Relaxed point defects in NaBiO3 (R-3)

Each is one defect in a periodic cell, named by the atoms that it adds and removes. Nearby atoms may have rearranged, and its site needn't be the most stable one. Unless it was free, the lattice is the bulk crystal's, which may come from another functional.

One interstitial O atom (Bi12Na12O37, charge -2), loosely relaxed in r2SCAN:
61
Lattice="-2.7937 -8.0648 5.3023 -8.3812 1.613 5.3023 -8.3812 -1.613 -5.3023" pbc="T T T"
Na -8.408 -1.566 -3.089
Na -8.42 -4.795 -2.214
O -9.378 -2.977 -1.161
O -12.335 -1.873 -1.242
O -6.686 -1.825 -1.194
O -9.493 -6.563 -1.112
O -11.836 -4.906 -1.134
Bi -5.558 -3.263 -0.115
Bi -11.176 -3.195 -0.064
O -14.526 -3.849 0.076
Bi -14.052 -1.734 0.075
Bi -8.333 -1.629 0.148
Bi -11.166 -6.436 0.203
Bi -2.762 -1.639 0.19
O -7.616 0.096 1.086
O -12.994 -6.703 1.217
O -7.366 -6.734 1.228
O -4.842 -4.814 1.2
O -7.222 -3.089 1.214
O -4.601 -1.885 1.227
O -10.082 -1.834 1.231
O -15.868 -1.746 1.198
O -13.344 0.018 1.161
O -2.126 0.104 1.223
O -10.039 -7.869 1.251
O -10.47 -4.746 1.266
O -12.594 -2.728 1.401
Na -14.05 -4.727 2.113
Na -5.542 0.039 2.139
Na -8.337 -4.863 2.248
Na -11.267 -0.101 2.21
Na -14.01 -8.076 3.091
Na -8.373 -8.102 3.085
Na -11.101 -3.204 3.151
Na -5.67 -3.006 3.277
O -7.026 -0.684 3.682
O -17.363 -8.055 4.044
O -11.861 -8.189 4.053
O -6.298 -8.159 4.138
O -14.926 -6.187 4.104
O -9.338 -6.204 4.084
O -3.73 -6.227 4.14
O -12.287 -4.998 4.077
O -6.719 -5.021 4.12
O -14.677 -3.323 4.135
O -8.985 -3.331 4.103
O -12.167 -1.38 4.138
O -9.596 -0.249 4.122
Bi -11.182 -6.479 5.079
Bi -5.574 -6.453 5.138
Bi -16.75 -6.466 5.166
Bi -8.25 -1.636 5.157
Bi -13.951 -4.872 5.449
Bi -8.403 -4.85 5.501
O -12.866 -6.382 6.434
O -7.235 -6.289 6.501
O -10.261 -5.162 6.463
O -10.027 -1.456 6.514
O -8.09 -3.253 6.755
Na -11.075 -3.266 7.546
Na -11.077 -6.7 8.404

Na in place of one O atom (Bi12Na13O35, charge -3), loosely relaxed in r2SCAN:
60
Lattice="-2.7937 -8.0648 5.3023 -8.3812 1.613 5.3023 -8.3812 -1.613 -5.3023" pbc="T T T"
Na -7.962 -1.867 -3.063
Na -8.527 -4.81 -2.052
O -9.378 -2.636 -1.41
O -11.716 -4.82 -1.254
O -12.281 -1.634 -1.323
O -6.556 -1.738 -1.114
O -9.538 -6.63 -0.974
Bi -11.055 -3.129 -0.264
Bi -5.463 -3.213 -0.142
Bi -13.861 -1.609 0.118
Bi -2.622 -1.689 0.15
Bi -8.249 -1.57 0.445
Bi -11.228 -6.315 0.47
O -10.132 -4.408 1.092
O -12.804 -3.142 1.058
O -10.412 -1.616 1.059
O -4.782 -4.72 1.232
O -15.611 -2.052 1.238
O -4.4 -1.91 1.22
O -1.894 -0.029 1.16
O -13.264 0.025 1.303
O -7.311 -6.687 1.39
O -6.989 -3.01 1.369
O -7.615 0.265 1.371
O -9.981 -7.966 1.477
O -13.502 -7.005 1.608
Na -8.21 -4.765 2.162
Na -5.633 -0.301 2.159
Na -11.163 0.115 2.239
Na -14.005 -4.781 2.286
Na -15.572 -7.535 2.798
Na -11.087 -3.211 2.964
Na -13.184 -8.711 3.15
Na -5.409 -3.309 3.124
Na -8.265 -7.999 3.268
O -9.377 -6.067 3.797
O -8.954 -3.255 3.96
O -6.124 -8.23 4.112
O -6.607 -5.002 4.12
O -12.421 -4.838 4.072
O -12.009 -1.413 4.099
O -6.45 -1.397 4.092
O -9.327 -0.221 4.13
O -17.403 -8.067 4.181
O -3.794 -6.145 4.216
O -14.795 -3.262 4.249
O -15.034 -6.141 4.278
Bi -11.243 -6.527 4.971
Bi -5.564 -6.509 5.212
Bi -8.431 -4.929 5.228
Bi -8.242 -1.711 5.16
Bi -16.807 -6.39 5.418
Bi -13.935 -4.788 5.532
O -7.558 -6.652 6.111
O -10.268 -5.043 6.234
O -12.843 -6.219 6.531
O -7.684 -3.356 6.46
O -9.902 -1.549 6.511
Na -11.109 -3.277 7.655
Na -11.165 -6.386 8.358

Na in place of one O atom (Bi12Na13O35, charge -2, atomic moments summing to 0.8 μB), loosely relaxed in r2SCAN:
60
Lattice="-2.7937 -8.0648 5.3023 -8.3812 1.613 5.3023 -8.3812 -1.613 -5.3023" pbc="T T T"
Na -7.969 -1.843 -3.087
Na -8.521 -4.803 -2.051
O -11.686 -4.786 -1.279
O -9.319 -2.554 -1.329
O -12.263 -1.62 -1.295
O -6.605 -1.724 -1.062
O -9.525 -6.625 -0.985
Bi -11.069 -3.113 -0.25
Bi -5.462 -3.219 -0.137
Bi -2.629 -1.689 0.15
Bi -13.883 -1.597 0.114
Bi -11.227 -6.317 0.447
Bi -8.254 -1.64 0.474
O -10.14 -4.387 1.092
O -12.788 -3.09 1.077
O -10.345 -1.6 1.082
O -4.775 -4.719 1.228
O -15.622 -2.05 1.239
O -4.421 -1.911 1.211
O -1.919 -0.035 1.179
O -13.281 0.026 1.301
O -7.636 0.179 1.32
O -7.301 -6.698 1.393
O -7.012 -3.064 1.373
O -9.987 -7.945 1.463
O -13.456 -6.987 1.579
Na -8.227 -4.799 2.171
Na -5.624 -0.287 2.161
Na -11.172 0.126 2.239
Na -13.997 -4.769 2.275
Na -15.574 -7.496 2.784
Na -11.09 -3.211 2.987
Na -5.406 -3.319 3.134
Na -13.188 -8.673 3.151
Na -8.271 -8.002 3.277
O -9.389 -6.069 3.789
O -8.963 -3.259 3.967
O -6.121 -8.233 4.111
O -6.616 -5.015 4.113
O -12.411 -4.841 4.07
O -12.035 -1.402 4.091
O -6.451 -1.394 4.095
O -9.335 -0.23 4.13
O -17.399 -8.067 4.169
O -3.79 -6.144 4.217
O -14.781 -3.253 4.248
O -15.021 -6.136 4.279
Bi -11.259 -6.531 4.918
Bi -5.564 -6.51 5.208
Bi -8.435 -4.939 5.226
Bi -8.249 -1.717 5.165
Bi -16.801 -6.383 5.411
Bi -13.929 -4.793 5.539
O -7.549 -6.651 6.118
O -10.261 -5.124 6.249
O -12.829 -6.235 6.511
O -7.693 -3.361 6.459
O -9.914 -1.546 6.512
Na -11.091 -3.301 7.637
Na -11.174 -6.405 8.343
